Relaxed surfaces of CaSn (Cmcm)

Miller indices refer to the conventional cell with roughly a = 4.8 Å, b = 11.5 Å, c = 4.4 Å. A slab's termination, or an adsorbate's site, needn't be the most stable one. Unless it was free, the lattice is the bulk crystal's, which may come from another functional.

A (100) slab with H added as an adsorbate (Ca16HSn16), relaxed in r2SCAN with the first 16 atoms held:
33
Lattice="8.7394 0 0 0 11.5217 0 0 0 22.2464" pbc="T T F"
Ca 1.092 1.664 6.224
Ca 5.462 1.664 6.224
Ca 3.277 9.858 6.224
Ca 7.647 9.858 6.224
Sn 1.092 4.866 6.381
Sn 5.462 4.866 6.381
Sn 3.277 6.656 6.381
Sn 7.647 6.656 6.381
Sn 3.277 0.978 8.531
Sn 7.647 0.978 8.531
Sn 1.092 10.544 8.531
Sn 5.462 10.544 8.531
Ca 3.277 4.216 8.798
Ca 7.647 4.216 8.798
Ca 1.092 7.305 8.798
Ca 5.462 7.305 8.798
Ca 1.092 1.542 10.944
Ca 5.462 1.558 10.964
Sn 1.092 4.786 11.047
Ca 3.281 9.989 10.963
Ca 7.643 9.989 10.963
Sn 3.278 6.738 11.235
Sn 7.646 6.738 11.235
Sn 5.462 4.758 11.321
Sn 3.234 0.929 13.391
Sn 7.691 0.929 13.392
Ca 5.462 7.516 13.432
Sn 1.092 10.594 13.392
Sn 5.462 10.707 13.393
Ca 3.048 4.155 13.501
Ca 7.877 4.156 13.502
Ca 1.092 7.335 13.503
H 1.091 5.187 14.41

A (100) slab with H added as an adsorbate (Ca16HSn16), relaxed in r2SCAN with the first 16 atoms held:
33
Lattice="8.7394 0 0 0 11.5217 0 0 0 22.2464" pbc="T T F"
Ca 1.092 1.664 6.224
Ca 5.462 1.664 6.224
Ca 3.277 9.858 6.224
Ca 7.647 9.858 6.224
Sn 1.092 4.866 6.381
Sn 5.462 4.866 6.381
Sn 3.277 6.656 6.381
Sn 7.647 6.656 6.381
Sn 3.277 0.978 8.531
Sn 7.647 0.978 8.531
Sn 1.092 10.544 8.531
Sn 5.462 10.544 8.531
Ca 3.277 4.216 8.798
Ca 7.647 4.216 8.798
Ca 1.092 7.305 8.798
Ca 5.462 7.305 8.798
Ca 1.093 1.541 10.954
Ca 5.465 1.542 10.956
Ca 3.275 9.98 10.956
Ca 7.647 9.981 10.954
Sn 1.092 4.77 11.168
Sn 5.477 4.776 11.233
Sn 3.262 6.746 11.233
Sn 7.647 6.751 11.168
Sn 3.26 0.874 13.378
Sn 7.665 0.922 13.389
Ca 3.282 4.055 13.413
Ca 5.458 7.467 13.413
Sn 1.074 10.6 13.389
Sn 5.48 10.647 13.378
Ca 7.728 4.179 13.52
Ca 1.011 7.343 13.52
H 0 5.761 14.688
